Relaxed structures: Fm-3m NaBr(110) on I4/mmm La2O2Te(103)

3 cells of NaBr(110) on 2 of La2O2Te(103), with [1-10] along [010]; the film is strained by +1.7% and −1.2% in the plane and +0.3% along its normal. The learned potential PET-MAD placed the film on the substrate, for up to three pairs of terminations. DFT then relaxed up to 6 Å on each side of the interface, with the rest of the substrate held and the rest of the film rigid, and the same atoms of each slab alone.

The interface (27 Br, 28 La, 27 Na, 28 O and 14 Te atoms), relaxed in r2SCAN+rVV10:
124
Lattice="4.113 0 0 0 17.9745 0 0 0 51.84" pbc="T T F"
O 2.058 4.047 6.762
O 0.001 13.034 6.762
La 2.054 1.771 7.432
Te 2.05 7.929 7.428
La 4.11 10.758 7.432
Te 4.106 16.917 7.428
La 4.107 4.905 7.462
La 2.051 13.893 7.462
O 4.112 2.67 8.177
O 2.056 11.657 8.177
O 2.057 1.33 9.691
O 0.001 10.317 9.691
La 4.111 7.998 10.297
La 2.054 16.985 10.297
Te 2.057 5.098 10.372
Te 0 14.085 10.372
La 4.112 2.172 10.528
La 2.055 11.16 10.528
O 2.056 8.901 11.154
O 0 17.889 11.154
O 0 7.506 12.633
O 2.057 16.493 12.633
La 0 5.225 13.307
La 2.057 14.212 13.307
Te 2.057 2.307 13.38
Te 0 11.294 13.38
La 2.057 8.375 13.453
La 0 17.363 13.453
O 2.057 6.094 14.128
O 0 15.082 14.128
O 0 4.683 15.623
O 2.057 13.67 15.623
La 0 2.402 16.298
La 2.057 11.389 16.298
La 2.057 5.552 16.444
Te 0 8.47 16.371
La 0 14.539 16.444
Te 2.057 17.458 16.371
O 2.057 3.271 17.119
O 0 12.258 17.119
O 0 1.859 18.614
O 2.057 10.846 18.614
La 2.057 8.565 19.289
La 0 17.553 19.289
La 2.057 2.728 19.435
Te 0 5.647 19.362
La 0 11.716 19.435
Te 2.057 14.634 19.362
O 2.057 0.447 20.11
O 0 9.435 20.11
O 2.057 8.028 21.586
O 0.001 17.012 21.62
La 2.057 5.761 22.228
Te 0 2.801 22.32
La 0.001 14.736 22.273
La 0 8.885 22.45
Te 2.057 11.847 22.416
La 2.057 17.899 22.434
O 0.001 6.592 23.062
O 2.057 15.607 23.102
O 2.058 5.223 24.531
O 0.001 14.215 24.646
La 2.058 2.998 25.161
Te 2.057 8.948 25.254
La 0.001 11.942 25.315
La 0.001 6.046 25.386
La 2.058 15.104 25.398
Te 0.003 0.03 25.453
O 0.001 3.755 25.834
O 2.058 12.836 26.14
Na 2.064 0.508 27.978
Br 2.06 5.502 28.029
Br 0.001 10.703 28.21
Na 2.061 8.444 28.331
Na 2.06 12.827 28.477
Br 2.066 15.746 28.51
Br 0.009 1.404 30.044
Na 0.006 4.73 30.037
Br 0.007 7.728 30.514
Na 0.009 16.336 30.464
Br 0.009 13.405 30.69
Na 0.009 10.559 30.92
Na 2.065 1.563 32.346
Br 2.065 4.508 32.349
Na 2.064 7.46 32.544
Na 2.065 13.59 32.644
Br 2.066 16.574 32.553
Br 2.065 10.517 32.74
Br 0.009 1.548 34.66
Na 0.009 4.544 34.66
Br 0.009 7.54 34.66
Na 0.009 10.536 34.66
Br 0.009 13.531 34.66
Na 0.009 16.527 34.66
Na 2.065 1.548 36.749
Br 2.065 4.544 36.749
Na 2.065 7.54 36.749
Br 2.065 10.536 36.749
Na 2.065 13.531 36.749
Br 2.065 16.527 36.749
Br 0.009 1.548 38.838
Na 0.009 4.544 38.838
Br 0.009 7.54 38.838
Na 0.009 10.536 38.838
Br 0.009 13.531 38.838
Na 0.009 16.527 38.838
Na 2.063 1.548 40.896
Br 2.066 4.543 40.946
Na 2.063 7.539 40.896
Br 2.066 10.534 40.946
Na 2.063 13.53 40.896
Br 2.066 16.526 40.946
Br 0.007 1.547 42.987
Br 0.007 7.538 42.987
Br 0.007 13.53 42.987
Na 0.016 4.545 43.11
Na 0.016 10.537 43.11
Na 0.016 16.528 43.11
Na 2.061 1.549 44.929
Na 2.061 7.541 44.929
Na 2.061 13.532 44.929
Br 2.072 4.542 45.145
Br 2.072 10.533 45.145
Br 2.072 16.525 45.145

The strained slab of Fm-3m NaBr(110) alone (27 Br and 27 Na atoms), relaxed in r2SCAN+rVV10:
54
Lattice="4.113 0 0 0 17.9745 0 0 0 30.24" pbc="T T F"
Br 2.072 4.57 6.721
Br 2.074 10.565 6.724
Br 2.071 16.554 6.724
Na 2.065 1.573 6.93
Na 2.066 7.562 6.932
Na 2.067 13.549 6.932
Na 0.017 4.57 8.752
Na 0.018 10.566 8.755
Na 0.014 16.554 8.751
Br 0.009 1.578 8.879
Br 0.013 7.566 8.878
Br 0.011 13.559 8.879
Br 2.071 4.572 10.93
Br 2.069 10.565 10.93
Br 2.066 16.548 10.929
Na 2.069 1.578 10.975
Na 2.068 7.566 10.977
Na 2.07 13.563 10.974
Br 0.012 1.575 13.033
Na 0.012 4.571 13.033
Br 0.012 7.567 13.033
Na 0.012 10.563 13.033
Br 0.012 13.558 13.033
Na 0.012 16.554 13.033
Na 2.068 1.575 15.122
Br 2.068 4.571 15.122
Na 2.068 7.567 15.122
Br 2.068 10.563 15.122
Na 2.068 13.558 15.122
Br 2.068 16.554 15.122
Br 0.012 1.575 17.212
Na 0.012 4.571 17.212
Br 0.012 7.567 17.212
Na 0.012 10.563 17.212
Br 0.012 13.558 17.212
Na 0.012 16.554 17.212
Na 2.066 1.575 19.269
Br 2.069 4.57 19.319
Na 2.066 7.566 19.269
Br 2.069 10.561 19.319
Na 2.066 13.557 19.269
Br 2.069 16.553 19.319
Br 0.01 1.574 21.361
Br 0.01 7.565 21.361
Br 0.01 13.557 21.361
Na 0.019 4.572 21.483
Na 0.019 10.564 21.483
Na 0.019 16.555 21.483
Na 2.064 1.576 23.303
Na 2.064 7.568 23.303
Na 2.064 13.559 23.303
Br 2.075 4.569 23.519
Br 2.075 10.56 23.519
Br 2.075 16.552 23.519
